Relaxed point defects in TaNbO4 (C2/m)

Each is one defect in a periodic cell, named by the atoms that it adds and removes. Nearby atoms may have rearranged, and its site needn't be the most stable one. Unless it was free, the lattice is the bulk crystal's, which may come from another functional.

N in place of one O atom (NNb24O95Ta24, charge -1), relaxed in r2SCAN:
144
Lattice="13.1898 0 -0.1005 2.5448 11.617 -6.3854 -2.5448 11.617 6.3854" pbc="T T T"
O 13.847 11.617 -6.387
Ta 11.016 9.685 -4.746
Ta 11.016 13.549 -4.746
Ta 4.419 11.617 -4.635
O 13.031 9.683 -4.356
O 13.031 13.552 -4.356
O 11.31 7.744 -4.258
Nb 13.685 7.74 -4.295
O 9.162 9.689 -4.337
O 2.54 11.616 -4.329
O 6.463 11.617 -4.335
Nb 13.698 11.617 -4.269
O 9.162 13.542 -4.337
O 11.31 15.49 -4.258
Nb 13.685 15.495 -4.295
O 4.727 9.662 -4.236
Nb 7.097 9.675 -4.239
O 11.322 11.617 -4.245
O 4.727 13.572 -4.236
Nb 7.097 13.56 -4.24
Nb 8.635 5.809 -2.261
O 11.015 5.809 -2.291
O 4.409 7.733 -2.281
Nb 8.628 9.681 -2.254
O 11.022 9.682 -2.282
N 4.43 11.617 -2.282
Nb 8.628 13.554 -2.255
O 11.022 13.553 -2.282
O 4.409 15.502 -2.282
Nb 8.635 17.426 -2.262
O 11.015 17.425 -2.291
O 9.301 3.872 -2.185
O 13.171 3.873 -2.203
O 6.581 5.809 -2.164
Nb 2.037 7.726 -2.211
O 9.303 7.745 -2.182
O 13.168 7.738 -2.21
O 6.581 9.642 -2.16
Nb 2.098 11.617 -2.208
O 9.306 11.617 -2.167
O 13.183 11.618 -2.193
O 6.581 13.595 -2.161
Nb 2.037 15.509 -2.211
O 9.303 15.49 -2.182
O 13.168 15.5 -2.209
O 6.581 17.429 -2.165
O 9.301 19.363 -2.185
O 13.171 19.365 -2.204
O 2.706 5.794 -2.129
O 2.685 9.641 -2.124
O 2.685 13.594 -2.124
O 2.706 17.441 -2.13
Ta 11.312 3.874 -1.8
Ta 4.721 5.83 -1.759
Ta 11.311 7.748 -1.795
Ta 11.326 11.617 -1.783
Ta 11.311 15.487 -1.795
Ta 4.721 17.405 -1.759
Ta 11.312 19.361 -1.8
Ta 4.705 9.743 -1.747
Ta 4.705 13.492 -1.748
O 8.455 5.807 -0.153
O 8.456 17.428 -0.153
O 8.458 1.933 -0.147
O 1.854 3.883 -0.097
O 1.852 7.732 -0.101
O 8.456 9.68 -0.145
O 1.875 11.617 -0.099
O 8.456 13.555 -0.144
O 1.852 15.503 -0.101
O 1.854 19.351 -0.097
O 8.458 21.302 -0.147
O 4.745 1.953 0.04
O 11.32 3.876 -0.015
O 4.737 5.837 0.028
O 11.329 7.747 -0.009
O 4.727 9.71 0.049
O 11.341 11.617 0.005
O 4.727 13.524 0.049
O 11.329 15.487 -0.009
O 4.737 17.397 0.028
O 11.321 19.359 -0.015
O 4.744 21.281 0.04
Ta 8.47 5.808 1.632
Ta 8.468 9.684 1.639
Ta 8.468 13.551 1.639
Ta 8.469 17.426 1.633
Ta 1.87 3.876 1.694
Ta 1.872 7.747 1.684
Ta 1.872 11.617 1.687
Ta 1.872 15.487 1.684
Ta 1.87 19.358 1.693
O 3.891 3.888 2.047
O 6.613 5.81 2.04
O 10.479 5.816 2.017
O 6.613 9.684 2.046
O 10.483 9.685 2.03
O 6.613 13.548 2.047
O 10.483 13.549 2.03
O 6.613 17.422 2.041
O 10.479 17.418 2.018
O 3.891 19.347 2.047
O 0.005 3.887 2.085
Nb 4.554 5.817 2.134
O 8.768 7.746 2.129
Nb 11.148 7.75 2.098
O 0.014 7.753 2.1
O 3.883 7.752 2.067
Nb 4.552 9.686 2.139
O 0.018 11.616 2.124
O 3.875 11.617 2.092
O 8.772 11.617 2.138
Nb 11.154 11.617 2.119
Nb 4.552 13.548 2.139
O 0.014 15.479 2.1
O 3.883 15.482 2.067
O 8.768 15.488 2.13
Nb 11.148 15.485 2.098
Nb 4.554 17.418 2.135
O 0.005 19.345 2.085
O 2.174 5.819 2.173
O 2.169 9.683 2.179
O 2.169 13.551 2.179
O 2.174 17.415 2.173
O 1.878 7.742 4.144
Nb 6.091 9.682 4.129
O 8.471 9.682 4.101
Nb 6.091 13.553 4.129
O 8.471 13.553 4.101
O 1.878 15.493 4.145
Nb -0.505 7.752 4.187
O 4.036 9.678 4.228
Nb -0.499 11.618 4.223
O 1.882 11.618 4.165
O 6.756 11.617 4.201
O 10.627 11.618 4.205
O 4.036 13.559 4.228
Nb -0.505 15.483 4.187
O 0.167 9.682 4.267
O 0.167 13.553 4.268
Ta 2.179 9.675 4.642
Ta 8.766 11.618 4.6
Ta 2.179 13.559 4.642
O -0.661 11.618 6.324

One Ta vacancy (Nb16O64Ta15, net moment 3 μB), relaxed in r2SCAN:
95
Lattice="2.5448 7.7446 -6.3854 5.0897 0 -12.7708 -5.5553 15.4893 -19.0558" pbc="T T T"
Nb 1.644 19.389 -34.004
O 1.414 19.305 -31.912
Ta 1.437 19.334 -30.107
O -0.603 14.972 -29.681
O -0.444 19.39 -29.648
O 1.801 17.556 -29.509
Nb -0.901 15.494 -27.618
O -0.361 17.42 -27.576
O 1.363 15.495 -27.466
Nb -1.013 19.415 -27.546
O -0.329 13.569 -27.327
Ta 1.717 17.415 -27.258
Ta 1.756 13.569 -27.184
O -1.498 19.968 -25.596
O -1.131 15.578 -25.526
O 1.839 13.569 -25.391
O 1.683 17.492 -25.447
Ta -1.944 21.314 -24.385
Ta -1.108 15.549 -23.722
O 3.597 9.757 -23.377
O 0.944 11.661 -23.422
O 0.944 15.478 -23.422
Nb 1.473 9.636 -23.342
O 5.775 11.633 -23.306
Nb 1.563 13.569 -23.314
O 3.619 13.569 -23.349
O -2.988 15.493 -23.262
O -3.148 19.911 -23.295
O -0.786 13.569 -23.236
O -0.744 17.326 -23.123
O 3.668 7.774 -21.284
Nb 3.094 9.729 -21.297
O 5.437 9.713 -21.332
Nb 3.067 13.569 -21.299
O 1.077 9.705 -21.212
O -1.17 11.642 -21.217
O 3.747 11.628 -21.196
O -2.822 13.569 -21.242
O 1.034 13.569 -21.225
Nb -3.558 15.468 -21.16
O -1.17 15.496 -21.217
O -2.906 17.463 -21.19
Ta -0.827 17.468 -20.873
Ta -0.84 13.569 -20.79
O 2.935 5.825 -19.188
O 2.912 9.687 -19.198
O -4.043 14.914 -19.21
O 5.757 7.731 -19.074
O -0.862 17.391 -19.062
O -0.858 13.569 -19
Ta 2.912 5.825 -17.405
Ta 2.908 9.692 -17.415
O 4.972 9.679 -17.067
O 4.93 5.825 -16.996
Nb 5.596 7.746 -16.974
O 1.052 9.637 -16.991
Nb -1.072 9.757 -16.956
O 1.075 13.569 -16.964
O 3.23 7.761 -16.921
O -1.142 11.622 -16.87
O 3.198 11.62 -16.937
Nb -1.036 13.569 -16.911
O -1.142 15.517 -16.87
O -3.16 13.569 -16.718
O 5.115 3.873 -14.903
O 2.934 5.825 -14.93
O 5.115 7.776 -14.904
Nb 0.549 9.665 -14.911
O 2.893 9.681 -14.947
O 1.124 11.62 -14.899
Nb 0.576 13.569 -14.89
O 1.203 7.766 -14.811
O -1.468 9.689 -14.827
O -1.432 13.569 -14.799
O -3.727 11.644 -14.695
Ta 3.251 3.895 -14.45
Ta 3.251 7.755 -14.45
O 0.331 5.825 -12.815
O 0.367 9.707 -12.813
O 3.297 3.899 -12.674
O 3.297 7.75 -12.673
Ta 0.37 5.825 -11.036
Ta 0.364 9.702 -11.03
O 2.392 5.825 -10.659
O 2.428 9.715 -10.682
O 0.653 7.774 -10.552
Nb 3.094 3.896 -10.548
Nb 3.094 7.753 -10.548
O 0.335 5.825 -8.562
O 2.469 3.859 -8.537
O 2.469 7.79 -8.537
Ta 0.643 3.879 -8.091
Ta 0.644 7.77 -8.091
O 0.668 3.918 -6.304
Nb 0.507 3.903 -4.203

Zr in place of one Nb atom (Nb11O48Ta12Zr, charge -1), loosely relaxed in r2SCAN:
72
Lattice="4.0501 -5.8085 6.3352 4.0501 5.8085 6.3352 -9.1397 -5.8085 6.4357" pbc="T T T"
O -0.039 -0.005 2.029
O 1.883 -0.004 4.129
Zr -0.508 -0.005 4.181
O -2.549 -3.888 4.289
O 0.167 -1.958 4.265
Ta 2.178 -1.933 4.635
Ta 2.175 1.927 4.637
Ta -4.411 -3.871 4.686
O -0.67 -3.896 6.292
O -0.674 -0.006 6.312
O 2.129 -5.811 6.385
O 2.199 -1.919 6.421
O 2.199 1.917 6.422
O -4.396 -3.865 6.469
Ta -7.311 -5.812 8.131
Ta -0.642 -3.891 8.078
Ta -0.672 -0.004 8.096
Nb 1.872 -5.811 8.446
O 4.082 -1.931 8.437
O 4.081 1.917 8.439
O -5.255 -5.81 8.48
O -2.521 -3.869 8.491
O 1.358 -3.822 8.502
O -5.237 -1.943 8.491
Nb 2.02 -1.919 8.539
O -2.534 -0.006 8.489
O 1.342 -0.002 8.47
Nb 2.02 1.914 8.541
O 1.357 3.817 8.499
O -6.975 -7.744 8.615
Nb -4.584 -7.738 8.581
O -0.446 -5.812 8.608
O -6.971 -3.879 8.613
Nb -4.583 -3.883 8.582
O -0.382 -1.931 8.585
O -0.383 1.925 8.586
O -0.659 -3.877 10.55
Nb 3.562 -1.926 10.524
O 5.947 -1.94 10.475
O -0.665 -0.002 10.547
Nb 3.563 1.916 10.525
O 5.947 1.933 10.476
Nb -3.041 -7.755 10.557
O -0.661 -7.746 10.55
O 1.453 -5.81 10.591
Nb -3.042 -3.87 10.556
O 4.214 -3.859 10.601
O 1.501 -1.92 10.622
Nb -3.032 -0.004 10.573
O 4.221 -0.005 10.578
O -2.386 -9.687 10.66
O -5.104 -7.738 10.659
O -2.404 -5.812 10.664
O -5.106 -3.879 10.661
O -2.385 -1.938 10.659
Ta 6.235 -0.002 10.941
Ta -0.391 -5.811 11.038
Ta -0.361 -1.941 11.021
O 3.377 -1.923 12.627
O -3.224 -7.757 12.676
O -3.226 -3.869 12.676
O -3.217 -0.007 12.68
O -0.364 -5.808 12.822
O -0.346 -1.947 12.805
Ta 3.407 -1.924 14.413
Ta -3.205 -7.755 14.459
Ta -3.206 -3.869 14.459
O -1.188 -3.87 14.827
O 1.528 -1.952 14.827
Nb -0.539 -5.811 14.931
O -2.904 -5.812 14.952
O -1.036 -5.809 17.014

Zr in place of one Nb atom (Nb11O48Ta12Zr, charge +1), loosely relaxed in r2SCAN:
72
Lattice="4.0501 -5.8085 6.3352 4.0501 5.8085 6.3352 -9.1397 -5.8085 6.4357" pbc="T T T"
O -0.042 -0.003 2.095
O -2.634 -1.909 2.167
O 1.877 0 4.189
O -2.548 -3.877 4.288
O 0.142 -1.951 4.258
Zr -0.468 -0.001 4.285
Ta 2.188 -1.947 4.643
Ta 2.188 1.948 4.641
Ta -4.408 -3.866 4.71
O -0.659 -3.863 6.309
O 2.195 -5.806 6.377
O 2.184 -1.955 6.428
O -0.67 -0.002 6.359
O 2.183 1.959 6.427
O -4.39 -3.865 6.49
Ta -7.3 -5.809 8.139
Ta -0.673 -3.867 8.093
Ta -0.662 -0.001 8.142
Nb 1.929 -5.807 8.416
O 4.075 -1.919 8.448
O 4.075 1.914 8.448
O -5.265 -5.807 8.501
O -2.518 -3.87 8.494
O 1.414 -3.896 8.499
O -5.242 -1.941 8.512
Nb 2.019 -1.923 8.541
O -2.521 -0.003 8.503
O 1.361 0.001 8.466
Nb 2.018 1.925 8.538
O -6.996 -7.733 8.627
Nb -4.585 -7.736 8.591
O -0.385 -5.808 8.554
O -6.997 -3.883 8.627
Nb -4.586 -3.879 8.59
O -0.345 -1.944 8.595
O -0.345 1.944 8.594
O -0.629 -7.737 10.544
O -0.63 -3.879 10.545
Nb 3.556 -1.918 10.53
O 5.934 -1.934 10.474
O -0.648 0 10.55
Nb 3.555 1.916 10.529
O 5.934 1.934 10.473
Nb -3.039 -7.743 10.574
O 1.498 -5.804 10.571
Nb -3.037 -3.874 10.576
O 4.191 -3.86 10.59
O 1.502 -1.925 10.625
Nb -3.028 -0.001 10.581
O 4.215 0 10.618
O -2.37 -9.677 10.662
O -5.1 -7.738 10.671
O -2.368 -5.809 10.661
O -5.099 -3.873 10.671
O -2.37 -1.941 10.662
Ta 6.251 0.001 10.932
Ta -0.358 -5.807 11.041
Ta -0.358 -1.941 11.045
O 3.393 -1.951 12.645
O -3.222 -7.75 12.681
O -3.221 -3.871 12.682
O -3.216 -0.003 12.693
O -0.332 -5.806 12.821
O -0.341 -1.938 12.826
Ta 3.378 -1.942 14.429
Ta -3.205 -7.749 14.462
Ta -3.205 -3.869 14.463
O -1.192 -3.865 14.847
O 1.533 -1.944 14.829
Nb -0.528 -5.807 14.933
O -2.9 -5.808 14.96
O -1.026 -5.804 17.014

Zr in place of one Nb atom (Nb11O48Ta12Zr, atomic moments summing to 0.8 μB), loosely relaxed in r2SCAN:
72
Lattice="4.0501 -5.8085 6.3352 4.0501 5.8085 6.3352 -9.1397 -5.8085 6.4357" pbc="T T T"
O -0.021 -0.006 2.048
O 1.89 -0.004 4.149
Zr -0.491 -0.005 4.209
O -2.557 -3.875 4.285
O 0.165 -1.952 4.274
Ta 2.182 -1.943 4.639
Ta 2.181 1.937 4.639
Ta -4.416 -3.87 4.695
O -0.681 -3.881 6.291
O -0.673 -0.007 6.327
O 2.16 -5.809 6.382
O 2.191 -1.936 6.424
O 2.191 1.933 6.424
O -4.4 -3.864 6.477
Ta -7.299 -5.812 8.132
Ta -0.674 -3.874 8.075
Ta -0.668 -0.004 8.109
Nb 1.93 -5.81 8.45
O 4.074 -1.937 8.436
O 4.074 1.924 8.436
O -5.251 -5.811 8.492
O -2.529 -3.87 8.489
O 1.349 -3.863 8.462
O -5.243 -1.941 8.502
Nb 2.014 -1.931 8.542
O -2.528 -0.006 8.491
O 1.351 -0.002 8.468
Nb 2.013 1.927 8.542
O 1.349 3.859 8.463
O -6.976 -7.742 8.619
Nb -4.594 -7.74 8.583
O -0.415 -5.812 8.565
O -6.976 -3.881 8.618
Nb -4.595 -3.881 8.583
O -0.375 -1.939 8.586
O -0.375 1.933 8.585
O -0.656 -7.743 10.54
O -0.656 -3.88 10.539
Nb 3.552 -1.928 10.517
O 5.937 -1.939 10.472
O -0.66 -0.003 10.545
Nb 3.552 1.919 10.516
O 5.937 1.932 10.472
Nb -3.043 -7.75 10.564
O 1.467 -5.808 10.582
Nb -3.043 -3.874 10.565
O 4.214 -3.866 10.607
O 1.492 -1.934 10.62
Nb -3.036 -0.004 10.572
O 4.209 -0.004 10.584
O -2.383 -9.684 10.655
O -5.102 -7.744 10.664
O -2.391 -5.812 10.655
O -5.102 -3.873 10.664
O -2.383 -1.941 10.655
Ta 6.235 -0.003 10.937
Ta -0.377 -5.811 11.032
Ta -0.366 -1.944 11.03
O 3.369 -1.938 12.627
O -3.223 -7.753 12.676
O -3.223 -3.873 12.676
O -3.211 -0.006 12.682
O -0.353 -5.809 12.816
O -0.351 -1.947 12.813
Ta 3.376 -1.942 14.41
Ta -3.21 -7.753 14.458
Ta -3.21 -3.871 14.459
O -1.193 -3.872 14.838
O 1.521 -1.951 14.824
Nb -0.537 -5.811 14.928
O -2.907 -5.812 14.953
O -1.038 -5.809 17.01
